Relaxed structures from a DFT study of SiClF2 adsorbed on Si-terminated NiSi2(111)

They can include metastable forms and reference structures, such as a clean host or a free molecule. Learned potentials proposed many of the starting structures, and made any amorphous part.

A slab (ClF2Ni36Si73), relaxed in rev-vdW-DF2 with the first 54 atoms held:
112
Lattice="11.5344 0 0 -5.7672 9.9891 0 0 0 27.5" pbc="T T F"
Si 0 2.22 6
Si 3.845 2.22 6
Si 7.69 2.22 6
Si -1.922 5.55 6
Si 1.922 5.55 6
Si 5.767 5.55 6
Si -3.845 8.879 6
Si 0 8.879 6
Si 3.845 8.879 6
Ni 1.922 1.11 6.785
Ni 5.767 1.11 6.785
Ni 9.612 1.11 6.785
Ni 0 4.44 6.785
Ni 3.845 4.44 6.785
Ni 7.69 4.44 6.785
Ni -1.922 7.769 6.785
Ni 1.922 7.769 6.785
Ni 5.767 7.769 6.785
Si 0 0 7.57
Si 3.845 0 7.57
Si 7.69 0 7.57
Si -1.922 3.33 7.57
Si 1.922 3.33 7.57
Si 5.767 3.33 7.57
Si -3.845 6.659 7.57
Si 0 6.659 7.57
Si 3.845 6.659 7.57
Si 1.922 1.11 9.139
Si 5.767 1.11 9.139
Si 9.612 1.11 9.139
Si 0 4.44 9.139
Si 3.845 4.44 9.139
Si 7.69 4.44 9.139
Si -1.922 7.769 9.139
Si 1.922 7.769 9.139
Si 5.767 7.769 9.139
Ni 0 0 9.924
Ni 3.845 0 9.924
Ni 7.69 0 9.924
Ni -1.922 3.33 9.924
Ni 1.922 3.33 9.924
Ni 5.767 3.33 9.924
Ni -3.845 6.659 9.924
Ni 0 6.659 9.924
Ni 3.845 6.659 9.924
Si 0 2.22 10.709
Si 3.845 2.22 10.709
Si 7.69 2.22 10.709
Si -1.922 5.55 10.709
Si 1.922 5.55 10.709
Si 5.767 5.55 10.709
Si -3.845 8.879 10.709
Si 0 8.879 10.709
Si 3.845 8.879 10.709
Si -1.889 3.312 12.273
Si 1.956 3.311 12.276
Si 5.801 3.312 12.274
Si -3.811 6.64 12.277
Si 0.032 6.64 12.274
Si 3.879 6.639 12.274
Si -5.732 9.97 12.274
Si -1.89 9.969 12.274
Si 1.956 9.97 12.263
Ni 0.031 2.197 13.061
Ni 3.885 2.197 13.06
Ni 7.725 2.191 13.056
Ni -1.887 5.529 13.069
Ni 1.958 5.534 13.062
Ni 5.804 5.529 13.069
Ni -3.808 8.857 13.07
Ni 0.042 8.863 13.056
Ni 3.875 8.862 13.055
Si 7.728 4.409 13.835
Si -1.877 7.751 13.835
Si 5.799 7.751 13.834
Si 1.961 1.094 13.853
Si 5.806 1.087 13.856
Si 9.649 1.087 13.855
Si 0.043 4.415 13.853
Si 3.878 4.415 13.854
Si 1.961 7.749 13.855
Si 0.052 2.185 15.445
Si 3.904 2.186 15.445
Si 7.745 2.186 15.434
Si 1.979 5.523 15.447
Si 0.057 8.848 15.434
Si 3.898 8.848 15.434
Si -1.856 5.511 15.46
Si 5.813 5.511 15.462
Si -3.788 8.86 15.464
Ni 7.746 4.392 16.123
Ni -1.854 7.744 16.123
Ni 5.81 7.745 16.122
Ni 1.979 1.088 16.163
Ni 5.825 1.077 16.164
Ni 9.666 1.077 16.164
Ni 0.064 4.403 16.162
Ni 3.893 4.403 16.164
Ni 1.978 7.74 16.165
Si -1.876 3.302 16.896
Si 1.978 3.298 16.881
Si 5.831 3.302 16.897
Si -3.789 6.628 16.856
Si 0.046 6.634 16.897
Si 3.908 6.635 16.899
Si -5.714 9.948 16.898
Si -1.867 9.947 16.898
Si 1.977 9.957 16.869
Si -3.802 6.61 19.187
F -2.526 5.84 19.77
F 6.448 5.844 19.758
Cl -3.801 8.499 19.998

A slab (ClF2Ni36Si73), relaxed in rev-vdW-DF2 with the first 54 atoms held:
112
Lattice="11.5344 0 0 -5.7672 9.9891 0 0 0 27.5" pbc="T T F"
Si 0 2.22 6
Si 3.845 2.22 6
Si 7.69 2.22 6
Si -1.922 5.55 6
Si 1.922 5.55 6
Si 5.767 5.55 6
Si -3.845 8.879 6
Si 0 8.879 6
Si 3.845 8.879 6
Ni 1.922 1.11 6.785
Ni 5.767 1.11 6.785
Ni 9.612 1.11 6.785
Ni 0 4.44 6.785
Ni 3.845 4.44 6.785
Ni 7.69 4.44 6.785
Ni -1.922 7.769 6.785
Ni 1.922 7.769 6.785
Ni 5.767 7.769 6.785
Si 0 0 7.57
Si 3.845 0 7.57
Si 7.69 0 7.57
Si -1.922 3.33 7.57
Si 1.922 3.33 7.57
Si 5.767 3.33 7.57
Si -3.845 6.659 7.57
Si 0 6.659 7.57
Si 3.845 6.659 7.57
Si 1.922 1.11 9.139
Si 5.767 1.11 9.139
Si 9.612 1.11 9.139
Si 0 4.44 9.139
Si 3.845 4.44 9.139
Si 7.69 4.44 9.139
Si -1.922 7.769 9.139
Si 1.922 7.769 9.139
Si 5.767 7.769 9.139
Ni 0 0 9.924
Ni 3.845 0 9.924
Ni 7.69 0 9.924
Ni -1.922 3.33 9.924
Ni 1.922 3.33 9.924
Ni 5.767 3.33 9.924
Ni -3.845 6.659 9.924
Ni 0 6.659 9.924
Ni 3.845 6.659 9.924
Si 0 2.22 10.709
Si 3.845 2.22 10.709
Si 7.69 2.22 10.709
Si -1.922 5.55 10.709
Si 1.922 5.55 10.709
Si 5.767 5.55 10.709
Si -3.845 8.879 10.709
Si 0 8.879 10.709
Si 3.845 8.879 10.709
Si -1.889 3.31 12.277
Si 1.955 3.31 12.273
Si 5.802 3.309 12.274
Si -3.81 6.64 12.274
Si 0.032 6.639 12.274
Si 3.879 6.64 12.263
Si -5.734 9.971 12.274
Si -1.889 9.97 12.276
Si 1.956 9.971 12.274
Ni 0.036 2.199 13.069
Ni 3.88 2.204 13.061
Ni 7.727 2.199 13.07
Ni -1.886 5.527 13.069
Ni 1.965 5.533 13.056
Ni 5.797 5.532 13.055
Ni -3.813 8.856 13.062
Ni 0.039 8.856 13.06
Ni 3.881 8.851 13.056
Si 9.651 1.08 13.836
Si 0.046 4.421 13.835
Si 7.721 4.421 13.834
Si 1.966 1.085 13.853
Si 5.8 1.085 13.853
Si 3.883 4.419 13.855
Si 1.961 7.747 13.856
Si 5.804 7.746 13.855
Si -1.884 7.753 13.854
Si 3.901 2.192 15.445
Si 1.98 5.519 15.434
Si 5.821 5.519 15.434
Si -3.793 8.844 15.447
Si 0.059 8.844 15.445
Si 3.901 8.846 15.434
Si 0.067 2.182 15.46
Si 7.735 2.181 15.465
Si -1.866 5.529 15.462
Ni 9.669 1.064 16.124
Ni 0.07 4.414 16.123
Ni 7.733 4.415 16.122
Ni 1.986 1.073 16.162
Ni 5.814 1.072 16.163
Ni 3.901 4.41 16.164
Ni -1.866 7.745 16.164
Ni 1.981 7.736 16.164
Ni 5.821 7.736 16.165
Si -1.867 3.297 16.856
Si 1.97 3.304 16.896
Si 5.83 3.304 16.898
Si -3.792 6.617 16.899
Si 0.056 6.617 16.897
Si 3.9 6.628 16.869
Si -5.722 9.962 16.897
Si -1.867 9.957 16.881
Si 1.986 9.962 16.898
Si -1.856 3.324 19.187
F -0.548 2.608 19.77
F -1.837 4.821 19.755
Cl 8.046 2.377 20.003

A slab (ClF2Ni36Si73), relaxed in rev-vdW-DF2 with the first 54 atoms held:
112
Lattice="11.5344 0 0 -5.7672 9.9891 0 0 0 27.5" pbc="T T F"
Si 0 2.22 6
Si 3.845 2.22 6
Si 7.69 2.22 6
Si -1.922 5.55 6
Si 1.922 5.55 6
Si 5.767 5.55 6
Si -3.845 8.879 6
Si 0 8.879 6
Si 3.845 8.879 6
Ni 1.922 1.11 6.785
Ni 5.767 1.11 6.785
Ni 9.612 1.11 6.785
Ni 0 4.44 6.785
Ni 3.845 4.44 6.785
Ni 7.69 4.44 6.785
Ni -1.922 7.769 6.785
Ni 1.922 7.769 6.785
Ni 5.767 7.769 6.785
Si 0 0 7.57
Si 3.845 0 7.57
Si 7.69 0 7.57
Si -1.922 3.33 7.57
Si 1.922 3.33 7.57
Si 5.767 3.33 7.57
Si -3.845 6.659 7.57
Si 0 6.659 7.57
Si 3.845 6.659 7.57
Si 1.922 1.11 9.139
Si 5.767 1.11 9.139
Si 9.612 1.11 9.139
Si 0 4.44 9.139
Si 3.845 4.44 9.139
Si 7.69 4.44 9.139
Si -1.922 7.769 9.139
Si 1.922 7.769 9.139
Si 5.767 7.769 9.139
Ni 0 0 9.924
Ni 3.845 0 9.924
Ni 7.69 0 9.924
Ni -1.922 3.33 9.924
Ni 1.922 3.33 9.924
Ni 5.767 3.33 9.924
Ni -3.845 6.659 9.924
Ni 0 6.659 9.924
Ni 3.845 6.659 9.924
Si 0 2.22 10.709
Si 3.845 2.22 10.709
Si 7.69 2.22 10.709
Si -1.922 5.55 10.709
Si 1.922 5.55 10.709
Si 5.767 5.55 10.709
Si -3.845 8.879 10.709
Si 0 8.879 10.709
Si 3.845 8.879 10.709
Si -1.89 3.31 12.274
Si 1.957 3.309 12.273
Si 5.801 3.31 12.277
Si -3.813 6.639 12.274
Si 0.033 6.64 12.263
Si 3.88 6.64 12.273
Si -5.734 9.97 12.276
Si -1.889 9.971 12.274
Si 1.956 9.971 12.274
Ni 0.036 2.204 13.061
Ni 3.882 2.2 13.069
Ni 7.725 2.199 13.07
Ni -1.88 5.533 13.056
Ni 1.952 5.532 13.056
Ni 5.803 5.528 13.069
Ni -3.805 8.856 13.061
Ni 0.035 8.851 13.056
Ni 3.877 8.856 13.061
Si 5.806 1.08 13.835
Si 3.876 4.422 13.834
Si 7.735 4.421 13.835
Si 1.956 1.085 13.854
Si 9.655 1.085 13.852
Si 0.038 4.419 13.855
Si -1.884 7.747 13.856
Si 1.959 7.747 13.855
Si 5.805 7.753 13.854
Si 0.056 2.193 15.445
Si -1.866 5.519 15.434
Si 1.974 5.52 15.434
Si -3.786 8.845 15.447
Si 0.055 8.846 15.434
Si 3.897 8.844 15.445
Si 3.89 2.182 15.462
Si 7.756 2.181 15.462
Si 5.823 5.529 15.462
Ni 5.823 1.064 16.123
Ni 3.886 4.416 16.122
Ni 7.758 4.414 16.123
Ni 1.971 1.073 16.164
Ni 9.677 1.073 16.16
Ni 0.055 4.41 16.165
Ni -1.865 7.736 16.165
Ni 1.975 7.737 16.165
Ni 5.823 7.746 16.164
Si -1.876 3.304 16.896
Si 1.984 3.305 16.898
Si 5.824 3.297 16.856
Si -3.789 6.617 16.898
Si 0.055 6.628 16.869
Si 3.897 6.618 16.897
Si -5.713 9.957 16.881
Si -1.858 9.963 16.899
Si 1.968 9.962 16.896
Si 5.79 3.325 19.186
F 4.476 2.615 19.763
F 5.774 4.823 19.752
Cl 7.414 2.375 20.012

A slab (ClF2Ni36Si73), relaxed in rev-vdW-DF2 with the first 54 atoms held:
112
Lattice="11.5344 0 0 -5.7672 9.9891 0 0 0 27.5" pbc="T T F"
Si 0 2.22 6
Si 3.845 2.22 6
Si 7.69 2.22 6
Si -1.922 5.55 6
Si 1.922 5.55 6
Si 5.767 5.55 6
Si -3.845 8.879 6
Si 0 8.879 6
Si 3.845 8.879 6
Ni 1.922 1.11 6.785
Ni 5.767 1.11 6.785
Ni 9.612 1.11 6.785
Ni 0 4.44 6.785
Ni 3.845 4.44 6.785
Ni 7.69 4.44 6.785
Ni -1.922 7.769 6.785
Ni 1.922 7.769 6.785
Ni 5.767 7.769 6.785
Si 0 0 7.57
Si 3.845 0 7.57
Si 7.69 0 7.57
Si -1.922 3.33 7.57
Si 1.922 3.33 7.57
Si 5.767 3.33 7.57
Si -3.845 6.659 7.57
Si 0 6.659 7.57
Si 3.845 6.659 7.57
Si 1.922 1.11 9.139
Si 5.767 1.11 9.139
Si 9.612 1.11 9.139
Si 0 4.44 9.139
Si 3.845 4.44 9.139
Si 7.69 4.44 9.139
Si -1.922 7.769 9.139
Si 1.922 7.769 9.139
Si 5.767 7.769 9.139
Ni 0 0 9.924
Ni 3.845 0 9.924
Ni 7.69 0 9.924
Ni -1.922 3.33 9.924
Ni 1.922 3.33 9.924
Ni 5.767 3.33 9.924
Ni -3.845 6.659 9.924
Ni 0 6.659 9.924
Ni 3.845 6.659 9.924
Si 0 2.22 10.709
Si 3.845 2.22 10.709
Si 7.69 2.22 10.709
Si -1.922 5.55 10.709
Si 1.922 5.55 10.709
Si 5.767 5.55 10.709
Si -3.845 8.879 10.709
Si 0 8.879 10.709
Si 3.845 8.879 10.709
Si -1.889 3.31 12.277
Si 1.955 3.31 12.274
Si 5.802 3.309 12.273
Si -3.81 6.64 12.273
Si 0.032 6.639 12.274
Si 3.878 6.64 12.263
Si -5.734 9.971 12.274
Si -1.889 9.97 12.276
Si 1.956 9.971 12.274
Ni 0.036 2.199 13.07
Ni 3.881 2.204 13.061
Ni 7.726 2.2 13.069
Ni -1.887 5.528 13.069
Ni 1.964 5.533 13.056
Ni 5.797 5.532 13.056
Ni -3.813 8.856 13.061
Ni 0.04 8.856 13.061
Ni 3.88 8.851 13.056
Si 9.65 1.08 13.835
Si 0.045 4.421 13.835
Si 7.721 4.421 13.834
Si 1.966 1.085 13.852
Si 5.801 1.085 13.854
Si 3.883 4.419 13.855
Si 1.961 7.747 13.856
Si 5.804 7.747 13.855
Si -1.884 7.753 13.854
Si 3.901 2.192 15.445
Si 1.979 5.519 15.434
Si 5.819 5.519 15.434
Si -3.793 8.844 15.445
Si 0.059 8.845 15.447
Si 3.899 8.845 15.434
Si 0.067 2.181 15.462
Si 7.735 2.182 15.462
Si -1.867 5.529 15.462
Ni 9.668 1.063 16.123
Ni 0.068 4.414 16.124
Ni 7.731 4.416 16.122
Ni 1.987 1.072 16.16
Ni 5.816 1.073 16.164
Ni 3.9 4.41 16.165
Ni -1.866 7.746 16.164
Ni 1.98 7.736 16.165
Ni 5.82 7.736 16.165
Si -1.866 3.297 16.856
Si 1.969 3.304 16.896
Si 5.829 3.305 16.897
Si -3.792 6.618 16.898
Si 0.055 6.617 16.899
Si 3.899 6.628 16.869
Si -5.721 9.961 16.896
Si -1.868 9.958 16.881
Si 1.987 9.962 16.898
Si -1.907 3.312 19.186
F 8.321 2.581 19.753
F -1.945 4.805 19.762
Cl -0.274 2.376 20.012
